Relaxed structures: Fm-3m HfO2(110) on Pm-3m BaSnO3(110)

4 cells of HfO2(110) on 3 of BaSnO3(110), with [1-10] along [1-11]; the film is strained by +0.2% and +0.2% in the plane and −0.1% along its normal. The learned potential PET-MAD placed the film on the substrate, for up to three pairs of terminations. DFT then relaxed up to 6 Å on each side of the interface, with the rest of the substrate held and the rest of the film rigid, and the same atoms of each slab alone.

The interface (21 Ba, 44 Hf, 151 O and 21 Sn atoms), relaxed in r2SCAN+rVV10:
237
Lattice="4.1233 5.8312 0 -8.2465 5.8312 0 0 0 53.76" pbc="T T F"
O -6.184 4.471 6.975
O -2.061 4.47 6.975
O 2.063 4.471 6.975
Ba -4.122 5.684 7.983
Ba 0.001 5.684 7.983
Ba -4.122 11.515 7.983
O 0.001 2.621 8.127
O -4.122 8.452 8.127
O 0.001 8.452 8.127
Sn -2.06 2.974 8.224
Sn 2.063 2.974 8.224
Sn -2.06 8.805 8.224
O -6.185 7.136 9.423
O -2.061 7.136 9.423
O 2.062 7.136 9.423
O -2.065 4.23 9.795
O 2.058 4.23 9.795
O -2.065 10.061 9.795
O -0.001 0.017 11.054
Ba -0.002 2.889 11.105
Sn -6.185 5.826 11.058
O -4.124 5.848 11.054
Sn -2.062 5.826 11.058
O -0.001 5.848 11.054
Sn 2.061 5.826 11.058
Ba -4.126 8.72 11.105
Ba -0.003 8.72 11.105
O -2.062 1.458 12.527
O -6.185 4.373 12.527
O -2.062 4.373 12.527
O 2.062 4.373 12.527
O -6.185 7.289 12.527
O -2.062 7.289 12.527
Ba 0 0 13.985
O -4.123 2.916 13.985
Sn -2.062 2.916 13.985
O 0 2.916 13.985
Sn 2.062 2.916 13.985
Ba -4.123 5.831 13.985
Ba 0 5.831 13.985
O -4.123 8.747 13.985
Sn -2.062 8.747 13.985
O -2.062 1.458 15.443
O -6.185 4.373 15.443
O -2.062 4.373 15.443
O 2.062 4.373 15.443
O -6.185 7.289 15.443
O -2.062 7.289 15.443
O 0 0 16.901
Ba -4.123 2.916 16.901
Ba 0 2.916 16.901
Sn -6.185 5.831 16.901
O -4.123 5.831 16.901
Sn -2.062 5.831 16.901
O 0 5.831 16.901
Sn 2.062 5.831 16.901
Ba -4.123 8.747 16.901
O -2.062 1.458 18.358
O -6.185 4.373 18.358
O -2.062 4.373 18.358
O 2.062 4.373 18.358
O -6.185 7.289 18.358
O -2.062 7.289 18.358
Ba 0 0 19.816
O -4.123 2.916 19.816
Sn -2.062 2.916 19.816
O 0 2.916 19.816
Sn 2.062 2.916 19.816
Ba -4.123 5.831 19.816
Ba 0 5.831 19.816
O -4.123 8.747 19.816
Sn -2.062 8.747 19.816
O -2.062 1.458 21.274
O -6.185 4.373 21.274
O -2.062 4.373 21.274
O 2.062 4.373 21.274
O -6.185 7.289 21.274
O -2.062 7.289 21.274
Ba 0.024 2.93 22.736
Sn -6.168 5.848 22.748
O -4.14 5.804 22.696
Sn -2.063 5.84 22.709
O 0.007 5.88 22.709
Ba -4.165 8.746 22.721
Ba 0.003 8.743 22.657
Sn 2.047 5.822 22.756
O -4.11 11.638 22.758
O 2.012 4.309 24.13
O -2.003 4.399 24.113
O -2.199 7.314 24.074
O -6.169 7.33 24.198
O 2.157 7.189 24.33
O -6.124 4.513 24.384
O 0.017 8.569 25.32
Sn -2.125 3.002 25.527
Sn -2 8.679 25.518
Ba -8.202 5.853 25.619
O -4.05 8.795 25.613
O -0.094 2.935 25.698
Sn 2.059 2.958 25.693
Ba -4.148 6.048 25.823
Ba -0.03 5.694 25.923
O -2.506 4.317 26.942
O 2.272 4.568 26.883
O -1.821 7.337 26.912
O -6.357 7.322 27.087
O -5.259 3.95 28.443
O -1.194 0.958 28.485
O -0.762 5.354 28.666
O -3.411 11.023 28.665
Hf 0.768 1.514 28.819
Hf -3.312 4.389 28.803
Hf 2.836 4.696 28.826
O 0.689 8.077 28.763
O -3.326 6.488 28.863
Hf -1.252 7.308 28.862
O 1.164 3.474 29.042
Hf -2.239 10.297 30.175
O -6.204 6.767 30.282
Hf 1.833 7.447 30.31
O -4.481 9.321 30.281
O -2.158 3.824 30.386
Hf -0.087 4.456 30.444
O 1.963 5.39 30.54
O -2.188 8.231 30.486
O -0.284 2.131 30.63
O -0.205 6.627 30.647
Hf -4.123 7.211 30.632
O -4.401 5.03 30.682
O -2.988 10.794 32.098
O -2.911 2.133 32.243
O 1.129 3.57 32.217
O -2.993 6.49 32.238
Hf 0.948 1.456 32.31
Hf -3.142 4.317 32.349
Hf 3.068 4.356 32.316
O -0.986 4.94 32.333
Hf -1.023 7.293 32.394
O -5.103 7.896 32.352
O 3.258 6.37 32.537
O -0.879 9.288 32.537
O -0.055 2.172 34.1
O -2.117 3.63 34.1
Hf -0.055 4.359 34.1
O -4.178 5.088 34.1
O 2.006 5.088 34.1
O -6.24 6.546 34.1
O -0.055 6.546 34.1
Hf -4.178 7.275 34.1
Hf 2.006 7.275 34.1
O -2.117 8.004 34.1
O -4.178 9.461 34.1
Hf -2.117 10.19 34.1
Hf 0.976 1.443 35.88
O 0.976 3.63 35.88
Hf -3.148 4.359 35.88
Hf 3.037 4.359 35.88
O -1.086 5.088 35.88
O -3.148 6.546 35.88
O 3.037 6.546 35.88
Hf -1.086 7.275 35.88
O -5.209 8.004 35.88
O 0.976 8.004 35.88
O -1.086 9.461 35.88
O -3.148 10.919 35.88
O -0.055 2.172 37.66
O -2.117 3.63 37.66
Hf -0.055 4.359 37.66
O -4.178 5.088 37.66
O 2.006 5.088 37.66
O -6.24 6.546 37.66
O -0.055 6.546 37.66
Hf -4.178 7.275 37.66
Hf 2.006 7.275 37.66
O -2.117 8.004 37.66
O -4.178 9.461 37.66
Hf -2.117 10.19 37.66
Hf 0.976 1.443 39.44
O 0.976 3.63 39.44
Hf -3.148 4.359 39.44
Hf 3.037 4.359 39.44
O -1.086 5.088 39.44
O -3.148 6.546 39.44
O 3.037 6.546 39.44
Hf -1.086 7.275 39.44
O -5.209 8.004 39.44
O 0.976 8.004 39.44
O -1.086 9.461 39.44
O -3.148 10.919 39.44
O -0.055 2.172 41.219
O -2.117 3.63 41.219
Hf -0.055 4.359 41.219
O -4.178 5.088 41.219
O 2.006 5.088 41.219
O -6.24 6.546 41.219
O -0.055 6.546 41.219
Hf -4.178 7.275 41.219
Hf 2.006 7.275 41.219
O -2.117 8.004 41.219
O -4.178 9.461 41.219
Hf -2.117 10.19 41.219
Hf 0.999 1.428 42.89
O 1.206 3.469 42.933
Hf -3.124 4.344 42.89
Hf 3.061 4.344 42.89
O -2.918 6.384 42.933
O 3.267 6.384 42.933
Hf -1.062 7.259 42.89
O -0.856 9.3 42.933
O -0.868 4.935 43.085
O -4.992 7.85 43.085
O 1.193 7.85 43.085
O -2.93 10.766 43.085
O -0.484 2.477 44.918
O -2.515 3.914 44.858
O -4.607 5.393 44.918
O 1.578 5.393 44.918
O -6.639 6.83 44.858
O -0.454 6.83 44.858
O -2.545 8.308 44.918
O -4.577 9.745 44.858
Hf -0.383 4.592 45.144
Hf -4.506 7.507 45.144
Hf 1.679 7.507 45.144
Hf -2.444 10.423 45.144
Hf 0.608 1.705 46.436
Hf -3.515 4.621 46.436
Hf 2.669 4.621 46.436
Hf -1.454 7.537 46.436
O -1.436 5.338 46.704
O -5.559 8.254 46.704
O 0.626 8.254 46.704
O -3.497 11.169 46.704
O 0.722 3.811 46.771
O -3.401 6.727 46.771
O 2.783 6.727 46.771
O -1.34 9.642 46.771

The strained slab of Fm-3m HfO2(110) alone (44 Hf and 88 O atoms), relaxed in r2SCAN+rVV10:
132
Lattice="4.1233 5.8312 0 -8.2465 5.8312 0 0 0 32" pbc="T T F"
O -1.327 0.948 6.912
O -5.451 3.864 6.912
O 0.735 3.865 6.912
O -3.388 6.78 6.912
O -3.483 2.474 6.972
O -7.606 5.39 6.972
O -1.422 5.389 6.972
O -5.545 8.304 6.972
Hf 0.628 1.753 7.239
Hf -3.496 4.669 7.239
Hf 2.688 4.67 7.239
Hf -1.435 7.585 7.239
Hf -2.421 1.722 8.528
Hf -6.544 4.638 8.528
Hf -0.359 4.638 8.528
Hf -4.482 7.554 8.528
O -0.448 2.514 8.769
O -2.48 3.95 8.803
O -4.571 5.43 8.769
O 1.614 5.429 8.77
O -6.603 6.866 8.804
O -0.418 6.866 8.803
O -2.51 8.345 8.77
O -4.541 9.782 8.803
O -2.923 2.077 10.586
O -7.046 4.993 10.586
O -0.861 4.993 10.586
O -4.984 7.908 10.586
O -0.85 0.611 10.727
O -4.973 3.526 10.726
O 1.212 3.526 10.726
O -2.911 6.442 10.727
Hf 1.007 1.484 10.758
Hf -3.116 4.4 10.758
Hf 3.068 4.399 10.758
Hf -1.055 7.315 10.758
Hf -2.109 1.501 12.44
O -0.047 2.23 12.44
O -2.109 3.688 12.44
Hf -6.232 4.417 12.44
Hf -0.047 4.417 12.44
O -4.171 5.146 12.44
O 2.014 5.146 12.44
O -6.232 6.603 12.44
O -0.047 6.603 12.44
Hf -4.171 7.332 12.44
O -2.109 8.061 12.44
O -4.171 9.519 12.44
O -1.078 0.772 14.22
Hf 0.983 1.501 14.22
O -3.14 2.23 14.22
O -5.202 3.688 14.22
O 0.983 3.688 14.22
Hf -3.14 4.417 14.22
Hf 3.045 4.417 14.22
O -7.263 5.145 14.22
O -1.078 5.146 14.22
O -3.14 6.603 14.22
Hf -1.078 7.332 14.22
O -5.202 8.061 14.22
Hf -2.109 1.501 16
O -0.047 2.23 16
O -2.109 3.688 16
Hf -6.232 4.417 16
Hf -0.047 4.417 16
O -4.171 5.146 16
O 2.014 5.146 16
O -6.232 6.603 16
O -0.047 6.603 16
Hf -4.171 7.332 16
O -2.109 8.061 16
O -4.171 9.519 16
O -1.078 0.772 17.78
Hf 0.983 1.501 17.78
O -3.14 2.23 17.78
O -5.202 3.688 17.78
O 0.983 3.688 17.78
Hf -3.14 4.417 17.78
Hf 3.045 4.417 17.78
O -7.263 5.145 17.78
O -1.078 5.146 17.78
O -3.14 6.603 17.78
Hf -1.078 7.332 17.78
O -5.202 8.061 17.78
Hf -2.109 1.501 19.56
O -0.047 2.23 19.56
O -2.109 3.688 19.56
Hf -6.232 4.417 19.56
Hf -0.047 4.417 19.56
O -4.171 5.146 19.56
O 2.014 5.146 19.56
O -6.232 6.603 19.56
O -0.047 6.603 19.56
Hf -4.171 7.332 19.56
O -2.109 8.061 19.56
O -4.171 9.519 19.56
Hf 1.007 1.486 21.23
Hf -3.116 4.401 21.23
Hf 3.069 4.401 21.23
Hf -1.054 7.317 21.23
O -0.848 0.61 21.273
O -4.971 3.526 21.273
O 1.213 3.526 21.273
O -2.91 6.442 21.273
O -2.922 2.076 21.426
O -7.046 4.992 21.426
O -0.861 4.992 21.426
O -4.984 7.908 21.426
O -2.507 3.972 23.198
O -6.631 6.887 23.198
O -0.446 6.887 23.198
O -4.569 9.803 23.198
O -0.476 2.535 23.258
O -4.599 5.45 23.258
O 1.586 5.45 23.258
O -2.537 8.366 23.258
Hf -2.437 1.734 23.485
Hf -6.56 4.649 23.485
Hf -0.375 4.649 23.485
Hf -4.498 7.565 23.485
Hf 0.615 1.763 24.776
Hf -3.508 4.678 24.776
Hf 2.677 4.678 24.776
Hf -1.446 7.594 24.776
O -3.49 2.48 25.044
O -7.613 5.395 25.044
O -1.428 5.395 25.044
O -5.551 8.311 25.044
O -1.332 0.953 25.112
O -5.455 3.869 25.112
O 0.73 3.869 25.112
O -3.394 6.784 25.112
